Relaxed surfaces of CuBSe2 (Pna21)

Miller indices refer to the conventional cell with roughly a = 6.2 Å, b = 7.6 Å, c = 5.8 Å. A slab's termination, or an adsorbate's site, needn't be the most stable one. Unless it was free, the lattice is the bulk crystal's, which may come from another functional.

A (010) slab (8 B, 8 Cu and 16 Se atoms), relaxed in r2SCAN:
32
Lattice="5.9856 0 0 0 6.1367 0 0 0 27.3606" pbc="T T F"
Se 1.977 0.086 6.761
Se 5.434 2.322 7.397
B 0.36 0.524 7.694
Cu 3.138 1.86 7.741
Se 5.32 5.425 8.896
Cu 2.909 5.675 8.931
B 5.968 3.431 9.074
Se 2.112 3.412 9.202
Se 5.08 2.697 10.788
Cu 5.985 0.508 10.9
B 2.96 2.682 10.929
Se 2.363 0.655 11.036
Se 2.364 3.728 12.618
B 2.95 5.736 12.739
Cu 0.015 3.607 12.761
Se 5.06 5.778 12.916
Se 2.067 0.359 14.445
B 5.943 0.401 14.622
Cu 3.008 2.53 14.6
Se 5.357 2.409 14.742
Se 5.356 5.481 16.324
B 5.952 3.455 16.432
Cu 2.992 5.629 16.461
Se 2.087 3.439 16.573
Se 5.104 2.724 18.158
B 2.976 2.706 18.287
Cu 5.902 0.462 18.43
Se 2.327 0.711 18.464
Cu 0.145 4.277 19.619
B 3.353 5.613 19.667
Se 2.442 3.815 19.964
Se 4.969 6.051 20.6

A (120) slab (16 B, 16 Cu and 32 Se atoms), relaxed in r2SCAN:
64
Lattice="5.9856 0 0 0 14.322 0 0 0 25.1048" pbc="T T F"
Se 2.004 14.254 6.875
Se 2.574 3.948 6.99
Se 2.008 10.531 7.343
Se 2.483 7.219 7.474
Cu 0.478 3.366 7.718
B 0.352 14.161 7.779
B 0.148 10.759 7.94
Cu 2.829 1.849 8.109
Cu 0.25 7.212 8.052
Se 5.01 9.155 8.133
Se 5.246 12.501 8.13
Cu 2.857 12.559 8.324
Se 5.308 1.471 8.416
B 2.974 5.366 8.377
Se 5.14 5.24 8.542
B 2.874 9.004 8.457
Se 2.123 5.164 10.257
Se 2.081 1.423 10.438
B 5.951 1.568 10.425
B 0.024 5.069 10.391
Cu 5.957 8.751 10.35
Se 2.331 9.015 10.444
Cu 5.953 12.406 10.48
Se 2.332 12.45 10.668
Se 5.382 3.332 11.347
Cu 3.031 3.345 11.441
Se 5.057 0.027 11.468
Se 5.359 6.733 11.529
Cu 3.013 6.961 11.484
B 2.927 10.673 11.569
B 2.94 14.258 11.573
Se 5.041 10.565 11.667
Se 2.048 10.471 13.438
B 5.932 6.778 13.532
B 5.92 10.363 13.536
Se 2.064 6.687 13.637
Cu 0.02 14.075 13.621
Se 2.366 14.302 13.576
Cu 0.039 3.369 13.664
Se 2.39 3.382 13.758
Se 5.325 8.586 14.437
Cu 2.96 8.629 14.624
B 3.016 1.645 14.714
B 2.959 5.146 14.68
Se 5.074 5.29 14.667
Se 5.323 12.021 14.66
Se 5.116 1.55 14.847
Cu 2.964 12.285 14.755
Se 2.147 1.473 16.563
B 5.867 12.032 16.648
B 5.967 1.348 16.728
Se 2.315 5.243 16.689
Cu 5.85 8.477 16.78
Cu 5.822 4.864 16.996
Se 2.253 8.534 16.975
Se 2.017 11.881 16.972
Cu 3.243 13.824 17.052
B 3.141 10.277 17.165
B 3.345 6.875 17.325
Cu 3.471 3.348 17.387
Se 5.476 13.817 17.631
Se 5.001 10.504 17.762
Se 5.567 2.765 18.115
Se 4.996 6.782 18.23
